Relaxed point defects in CdIn4Sb4S (R3m)

Each is one defect in a periodic cell, named by the atoms that it adds and removes. Nearby atoms may have rearranged, and its site needn't be the most stable one. Unless it was free, the lattice is the bulk crystal's, which may come from another functional.

In in place of one Cd atom (Cd15In65S16Sb64, charge -1), relaxed in r2SCAN+rVV10:
160
Lattice="-18.1888 0 0 -9.0944 -15.752 0 -9.0944 5.2507 18.3531" pbc="T T T"
Cd -18.184 -15.745 0.013
Cd -20.469 -11.821 0.003
Cd -15.902 -11.817 0.005
Cd -11.389 -11.668 0.003
Cd -6.783 -11.668 0.003
Cd -22.733 -7.884 0.009
Cd -18.189 -7.865 0.005
Cd -13.645 -7.88 0.011
Cd -9.091 -7.843 0.01
Cd -15.803 -4.04 0.002
Cd -11.34 -3.955 0.012
Cd -6.849 -3.953 0.009
Cd -2.395 -4.041 -0.001
Cd -13.491 -0.05 0.004
Cd -4.695 -0.044 0.003
In -18.195 -0.009 0.623
S -22.717 -13.117 0.73
S -18.187 -13.121 0.741
S -13.658 -13.12 0.731
S -9.085 -12.681 0.75
S -20.458 -9.193 0.741
S -15.919 -9.192 0.742
S -18.189 -5.27 0.727
S -15.526 -1.535 0.741
S -2.672 -1.541 0.744
S -11.381 -9.1 0.778
S -6.802 -9.096 0.778
S -13.568 -5.316 0.777
S -9.093 -5.252 0.788
S -4.621 -5.316 0.775
S -11.277 -1.345 0.777
S -6.912 -1.346 0.778
In -27.279 -13.065 3.201
In -22.734 -13.136 3.232
In -18.182 -13.131 3.249
In -13.632 -13.132 3.231
In -20.461 -9.192 3.249
In -15.911 -9.188 3.25
In -18.19 -5.246 3.228
In -20.504 -1.339 3.193
In -15.869 -1.338 3.192
In -25.011 -9.184 3.284
In -11.361 -9.179 3.284
In -22.746 -5.251 3.282
In -9.093 -5.254 3.299
In -13.634 -5.246 3.282
In -11.359 -1.329 3.284
In -6.816 -1.327 3.284
Sb -25.026 -14.453 4.138
Sb -11.341 -14.451 4.136
Sb -18.186 -2.605 4.138
Sb -20.459 -14.442 4.202
Sb -15.904 -14.44 4.204
Sb -22.73 -10.514 4.205
Sb -18.184 -10.506 4.203
Sb -13.639 -10.511 4.203
Sb -20.455 -6.566 4.2
Sb -15.921 -6.563 4.202
Sb -11.37 -6.563 4.243
Sb -6.817 -6.568 4.245
Sb -9.086 -2.63 4.245
Sb -9.091 -10.482 4.257
Sb -13.628 -2.631 4.253
Sb -4.551 -2.637 4.254
In -22.74 -10.502 7.034
In -18.194 -10.497 7.036
In -13.649 -10.499 7.033
In -20.466 -6.561 7.031
In -15.922 -6.559 7.033
In -18.192 -2.615 6.977
In -20.458 1.308 6.973
In -15.927 1.309 6.975
In -11.372 1.318 7.032
In -6.824 1.32 7.034
In -27.288 -10.49 7.076
In -25.004 -6.569 7.067
In -11.381 -6.565 7.064
In -22.748 -2.628 7.073
In -13.635 -2.626 7.073
In -9.097 -2.611 7.068
Sb -29.566 -11.831 7.994
Sb -25.01 -11.831 7.997
Sb -20.464 -11.812 8.016
Sb -15.92 -11.811 8.017
Sb -27.287 -7.866 8.028
Sb -22.724 -7.885 8.027
Sb -18.192 -7.873 8.014
Sb -13.658 -7.881 8.023
Sb -25.019 -3.943 8.027
Sb -20.448 -3.933 7.997
Sb -15.932 -3.931 7.998
Sb -11.362 -3.94 8.028
Sb -22.727 0.013 7.995
Sb -18.192 0.001 7.981
Sb -13.655 0.015 7.997
Sb -9.097 0.019 8.027
In -29.566 -11.829 10.826
In -25.006 -11.826 10.829
In -27.285 -7.868 10.847
In -18.187 -7.886 10.849
In -25.015 -3.939 10.846
In -20.446 -3.938 10.83
In -15.929 -3.934 10.83
In -11.361 -3.935 10.847
In -22.728 0.013 10.828
In -18.192 0.002 10.819
In -13.652 0.016 10.829
In -20.453 -11.803 10.851
In -15.927 -11.805 10.853
In -22.705 -7.892 10.864
In -13.669 -7.89 10.859
In -9.093 0.041 10.863
Sb -29.559 -9.197 11.783
Sb -25.007 -9.194 11.783
Sb -18.185 -5.258 11.819
Sb -27.281 -5.25 11.822
Sb -22.728 -5.249 11.785
Sb -13.644 -5.249 11.782
Sb -25.006 -1.306 11.784
Sb -20.46 -1.313 11.8
Sb -15.918 -1.309 11.8
Sb -11.371 -1.302 11.782
Sb -22.742 2.628 11.817
Sb -18.19 2.623 11.801
Sb -13.635 2.632 11.816
Sb -20.439 -9.197 11.872
Sb -15.931 -9.197 11.87
Sb -9.095 2.652 11.875
In -29.559 -9.19 14.607
In -25.01 -9.186 14.606
In -27.283 -5.25 14.647
In -22.734 -5.249 14.609
In -13.639 -5.249 14.605
In -25.01 -1.311 14.609
In -20.465 -1.315 14.634
In -15.91 -1.314 14.634
In -11.366 -1.309 14.606
In -18.192 2.633 14.636
In -20.387 -9.231 14.727
In -15.983 -9.227 14.724
In -18.187 -5.265 14.655
In -22.75 2.63 14.653
In -13.634 2.637 14.652
In -9.097 2.717 14.73
Sb -31.823 -10.49 15.59
Sb -27.283 -10.49 15.588
Sb -22.743 -10.484 15.589
Sb -29.559 -6.567 15.581
Sb -25.004 -6.564 15.583
Sb -20.476 -6.565 15.59
Sb -15.894 -6.563 15.59
Sb -27.283 -2.621 15.583
Sb -22.743 -2.629 15.587
Sb -18.186 -2.627 15.591
Sb -13.63 -2.629 15.585
Sb -25.021 1.3 15.589
Sb -20.464 1.313 15.592
Sb -15.916 1.315 15.589
Sb -11.361 1.302 15.586
Sb -18.182 -10.494 15.912
